Relaxed structures: Fm-3m Au(110) on Fdd2 Ag2O3(010)

6 cells of Au(110) on 4 of Ag2O3(010), with [1-1-1] along [001]; the film is strained by +4.0% and +1.7% in the plane and −3.0% along its normal. The learned potential PET-MAD placed the film on the substrate, for up to three pairs of terminations. DFT then relaxed up to 6 Å on each side of the interface, with the rest of the substrate held and the rest of the film rigid, and the same atoms of each slab alone.

The interface (Ag56Au48O84), relaxed in r2SCAN+rVV10:
188
Lattice="-7.2418 0 0 0 -10.4777 0 0 0 46.08" pbc="T T F"
O -4.629 -7.849 6.703
O -1.008 -7.849 6.703
O -6.439 -2.61 6.703
O -2.819 -2.61 6.703
Ag -6.013 -6.54 7.174
Ag -2.392 -6.54 7.174
Ag -4.203 -1.301 7.174
Ag -0.582 -1.301 7.174
O -5.64 -10.454 7.449
O -2.019 -10.454 7.449
O -3.829 -5.215 7.449
O -0.208 -5.215 7.449
Ag -4.445 -9.043 8.266
Ag -0.824 -9.043 8.266
Ag -6.256 -3.804 8.266
Ag -2.635 -3.804 8.266
O -6.669 -7.695 8.85
O -3.048 -7.695 8.85
O -4.859 -2.456 8.85
O -1.238 -2.456 8.85
O -4.042 -10.302 9.859
O -0.421 -10.302 9.859
O -5.853 -5.063 9.859
O -2.232 -5.063 9.859
Ag -3.621 -6.485 10.345
Ag 0 -6.485 10.345
Ag -5.431 -1.246 10.345
Ag -1.811 -1.246 10.345
O -4.884 -7.86 10.97
O -1.263 -7.86 10.97
O -6.694 -2.621 10.97
O -3.073 -2.621 10.97
Ag -3.643 -9.258 11.555
Ag -0.022 -9.258 11.555
Ag -5.453 -4.02 11.555
Ag -1.832 -4.02 11.555
O -4.035 -5.419 12.013
O -0.414 -5.419 12.013
O -5.845 -0.18 12.013
O -2.224 -0.18 12.013
O -6.75 -8.039 13.112
O -3.129 -8.039 13.112
O -4.94 -2.8 13.112
O -1.319 -2.8 13.112
Ag -4.522 -6.622 13.573
Ag -0.901 -6.622 13.573
Ag -6.332 -1.383 13.573
Ag -2.712 -1.383 13.573
O -5.774 -5.239 14.175
O -2.153 -5.239 14.175
O -3.964 0 14.175
O -0.343 0 14.175
Ag -6.332 -9.094 14.777
Ag -2.712 -9.094 14.777
Ag -4.522 -3.855 14.777
Ag -0.901 -3.855 14.777
O -4.94 -7.678 15.238
O -1.319 -7.678 15.238
O -6.75 -2.439 15.238
O -3.129 -2.439 15.238
O -5.845 -10.297 16.337
O -2.224 -10.297 16.337
O -4.035 -5.058 16.337
O -0.414 -5.058 16.337
Ag -5.427 -6.475 16.798
Ag -1.806 -6.475 16.798
Ag -7.238 -1.236 16.798
Ag -3.617 -1.236 16.798
O -6.679 -7.858 17.4
O -3.058 -7.858 17.4
O -4.869 -2.619 17.4
O -1.248 -2.619 17.4
Ag -5.427 -9.242 18.002
Ag -1.806 -9.242 18.002
Ag -7.238 -4.003 18.002
Ag -3.617 -4.003 18.002
O -5.845 -5.419 18.463
O -2.224 -5.419 18.463
O -4.035 -0.18 18.463
O -0.414 -0.18 18.463
O -4.94 -8.039 19.562
O -1.319 -8.039 19.562
O -6.75 -2.8 19.562
O -3.129 -2.8 19.562
Ag -6.332 -6.622 20.023
Ag -2.712 -6.622 20.023
Ag -4.522 -1.383 20.023
Ag -0.901 -1.383 20.023
O -3.964 -5.239 20.625
O -0.343 -5.239 20.625
O -5.774 0 20.625
O -2.153 0 20.625
Ag -4.522 -9.094 21.227
Ag -0.901 -9.094 21.227
Ag -6.332 -3.855 21.227
Ag -2.712 -3.855 21.227
O -6.75 -7.678 21.688
O -3.129 -7.678 21.688
O -4.94 -2.439 21.688
O -1.319 -2.439 21.688
O -4.035 -10.297 22.787
O -0.414 -10.297 22.787
O -5.845 -5.058 22.787
O -2.224 -5.058 22.787
Ag 0 -6.468 23.246
Ag -3.619 -6.472 23.265
Ag -5.423 -1.229 23.25
Ag -1.794 -1.233 23.262
O -1.228 -7.869 23.823
O -6.67 -2.622 23.825
O -3.04 -2.619 23.842
O -4.865 -7.858 23.861
Ag -7.2 -9.228 24.425
Ag -3.605 -9.233 24.445
Ag -5.412 -4 24.423
Ag -1.807 -4.006 24.453
O -0.448 -5.436 24.931
O -5.839 -0.171 24.946
O -4.065 -5.451 24.961
O -2.22 -0.192 24.963
O -4.853 -2.753 25.871
O -6.783 -8.144 26.044
O -3.038 -8.035 25.962
O -1.317 -2.835 26.009
Ag -0.796 -6.635 26.548
Ag -6.216 -1.419 26.499
Ag -2.675 -1.436 26.547
Ag -4.4 -6.715 26.589
Ag -1.753 -9.299 27.077
O -5.71 -5.39 27.337
O -2.037 -5.288 27.341
O -3.714 -10.4 27.41
Ag -4.337 -3.917 27.62
O -0.153 -0.157 27.632
Ag -0.577 -3.975 27.687
Ag -5.956 -9.114 27.932
O -6.357 -2.611 28.11
O -3.128 -2.418 28.219
O -4.542 -7.673 28.367
O -0.595 -7.547 28.378
Au -6.644 -6.016 29.413
Au -4.142 -10.405 29.481
Au -2.255 -8.076 29.606
Au -6.825 -1.182 29.654
Au -1.966 -3.072 29.825
Au -4.123 -5.102 29.902
Au -6.899 -9.208 30.897
Au -4.559 -7.668 30.918
Au -1.713 -5.668 31.003
Au -6.748 -3.804 31
Au -4.405 -2.298 31.007
Au -1.929 -0.42 30.992
Au -4.423 -10.146 32.26
Au -6.748 -6.661 32.315
Au -1.998 -8.317 32.364
Au -6.822 -1.337 32.427
Au -4.395 -4.881 32.524
Au -1.982 -3.107 32.508
Au -6.817 -9.229 33.769
Au -4.412 -7.553 33.756
Au -1.978 -5.796 33.8
Au -6.825 -4.038 33.806
Au -4.419 -2.209 33.805
Au -2.013 -0.469 33.801
Au -4.426 -10.139 35.224
Au -2.012 -8.393 35.224
Au -6.84 -6.646 35.224
Au -4.426 -4.9 35.224
Au -2.012 -3.154 35.224
Au -6.84 -1.408 35.224
Au -6.84 -9.267 36.563
Au -4.426 -7.521 36.563
Au -2.012 -5.774 36.563
Au -6.84 -4.028 36.563
Au -4.426 -2.282 36.563
Au -2.012 -0.536 36.563
Au -4.428 -10.147 38.167
Au -2.015 -8.401 38.167
Au -6.842 -6.655 38.167
Au -4.428 -4.909 38.167
Au -2.015 -3.162 38.167
Au -6.842 -1.416 38.167
Au -6.842 -9.275 39.304
Au -4.428 -7.529 39.304
Au -2.014 -5.782 39.304
Au -6.842 -4.036 39.304
Au -4.428 -2.29 39.304
Au -2.014 -0.543 39.304

The strained slab of Fm-3m Au(110) alone (Au48), relaxed in r2SCAN+rVV10:
48
Lattice="-7.2418 0 0 0 -10.4777 0 0 0 23.04" pbc="T T F"
Au -4.407 -10.085 6.743
Au -1.993 -8.339 6.743
Au -6.821 -6.593 6.743
Au -4.407 -4.847 6.743
Au -1.993 -3.1 6.743
Au -6.821 -1.354 6.743
Au -6.821 -9.212 7.89
Au -4.407 -7.466 7.89
Au -1.994 -5.72 7.89
Au -6.821 -3.973 7.89
Au -4.407 -2.227 7.89
Au -1.994 -0.481 7.89
Au -4.407 -10.085 9.48
Au -1.994 -8.338 9.48
Au -6.821 -6.592 9.48
Au -4.407 -4.846 9.48
Au -1.994 -3.099 9.48
Au -6.821 -1.353 9.48
Au -6.822 -9.21 10.782
Au -4.408 -7.464 10.782
Au -1.994 -5.718 10.782
Au -6.822 -3.972 10.782
Au -4.408 -2.225 10.782
Au -1.994 -0.479 10.782
Au -4.409 -10.084 12.248
Au -1.995 -8.337 12.248
Au -6.823 -6.591 12.248
Au -4.409 -4.845 12.248
Au -1.995 -3.098 12.248
Au -6.823 -1.352 12.248
Au -6.823 -9.211 13.587
Au -4.409 -7.465 13.587
Au -1.995 -5.719 13.587
Au -6.823 -3.973 13.587
Au -4.409 -2.226 13.587
Au -1.995 -0.48 13.587
Au -4.412 -10.092 15.191
Au -1.998 -8.346 15.191
Au -6.826 -6.599 15.191
Au -4.412 -4.853 15.191
Au -1.998 -3.107 15.191
Au -6.826 -1.36 15.191
Au -6.825 -9.219 16.328
Au -4.411 -7.473 16.328
Au -1.997 -5.727 16.328
Au -6.825 -3.981 16.328
Au -4.411 -2.234 16.328
Au -1.997 -0.488 16.328
